Relaxed structures: Fm-3m NbN(100) on R3m BaTiO3(11-20)

9 cells of NbN(100) on 4 of BaTiO3(11-20), with [011] along [1-100]; the film is strained by +4.8% and −0.9% in the plane and −0.4% along its normal. The learned potential PET-MAD placed the film on the substrate, for up to three pairs of terminations. DFT then relaxed up to 6 Å on each side of the interface, with the rest of the substrate held and the rest of the film rigid, and the same atoms of each slab alone.

The strained slab of Fm-3m NbN(100) alone (54 N and 54 Nb atoms), relaxed in r2SCAN+rVV10:
108
Lattice="-7.9878 5.6645 0 -8.0184 -5.6645 0 0 0 25.6" pbc="T T F"
N -10.943 -0.461 7.133
N -6.49 0.11 7.08
N -9.138 2.014 7.13
N -4.854 2.765 7.086
N -8.39 -2.304 7.282
N -3.824 -1.709 7.305
N -2.204 0.87 7.266
N -13.674 1.486 7.365
N -7.501 4.671 7.416
Nb -10.784 -2.551 7.474
Nb -5.928 -2.014 7.53
Nb -13.166 -0.705 7.543
Nb -8.655 -0.164 7.463
Nb -4.358 0.58 7.49
Nb -11.334 1.607 7.51
Nb -6.902 2.226 7.475
Nb -9.591 4.061 7.533
Nb -8.179 -4.4 7.553
Nb -11.154 -0.375 9.411
Nb -6.697 0.314 9.372
Nb -9.288 2.178 9.437
Nb -4.88 2.786 9.428
N -10.723 -2.544 9.541
Nb -8.529 -2.409 9.528
Nb -4.071 -1.709 9.545
N -8.891 -0.111 9.517
N -4.381 0.568 9.533
Nb -2.088 0.976 9.501
N -7.829 -4.53 9.618
N -6.33 -1.881 9.565
N -1.825 -1.28 9.576
N -13.361 -0.649 9.615
Nb -13.618 1.663 9.56
N -11.437 1.814 9.618
N -7.085 2.464 9.588
Nb -7.58 4.609 9.573
N -10.884 -0.479 11.62
N -6.602 0.222 11.605
N -4.724 2.687 11.646
N -8.294 -2.368 11.703
Nb -6.058 -1.915 11.744
N -3.806 -1.767 11.73
N -2.229 0.836 11.7
N -9.208 2.108 11.691
Nb -9.539 4.372 11.75
N -7.291 4.529 11.74
Nb -7.99 -4.698 11.796
Nb -10.514 -2.631 11.787
Nb -13.068 -0.748 11.825
Nb -8.724 -0.161 11.816
Nb -4.441 0.377 11.78
N -13.74 1.493 11.752
Nb -11.392 1.631 11.836
Nb -6.876 2.362 11.846
N -8.132 -4.383 13.895
Nb -5.908 -4.068 13.895
N -10.795 -2.495 13.895
Nb -8.571 -2.18 13.895
N -6.347 -1.865 13.895
Nb -4.123 -1.55 13.895
N -1.899 -1.236 13.895
N -13.457 -0.606 13.895
Nb -11.233 -0.292 13.895
N -9.009 0.023 13.895
Nb -6.786 0.338 13.895
N -4.562 0.652 13.895
Nb -2.338 0.967 13.895
N -11.672 1.911 13.895
Nb -9.448 2.226 13.895
N -7.224 2.541 13.895
Nb -5 2.855 13.895
Nb -7.663 4.743 13.895
N -5.903 -4.061 16.048
N -8.566 -2.173 16.048
N -4.118 -1.543 16.048
N -11.229 -0.284 16.048
N -6.781 0.345 16.048
N -2.333 0.974 16.048
N -9.443 2.233 16.048
N -4.996 2.863 16.048
N -7.658 4.751 16.048
Nb -8.127 -4.374 16.21
Nb -10.79 -2.486 16.21
Nb -6.342 -1.856 16.21
Nb -1.894 -1.227 16.21
Nb -13.452 -0.598 16.21
Nb -9.005 0.032 16.21
Nb -4.557 0.661 16.21
Nb -11.667 1.92 16.21
Nb -7.219 2.549 16.21
Nb -5.907 -4.058 18.13
Nb -8.57 -2.17 18.13
Nb -4.122 -1.54 18.13
Nb -11.233 -0.281 18.13
Nb -6.785 0.348 18.13
Nb -2.337 0.977 18.13
Nb -9.447 2.236 18.13
Nb -5 2.866 18.13
Nb -7.662 4.754 18.13
N -8.129 -4.374 18.393
N -10.792 -2.486 18.393
N -6.344 -1.857 18.393
N -1.896 -1.227 18.393
N -13.455 -0.598 18.393
N -9.007 0.031 18.393
N -4.559 0.661 18.393
N -11.669 1.92 18.393
N -7.221 2.549 18.393
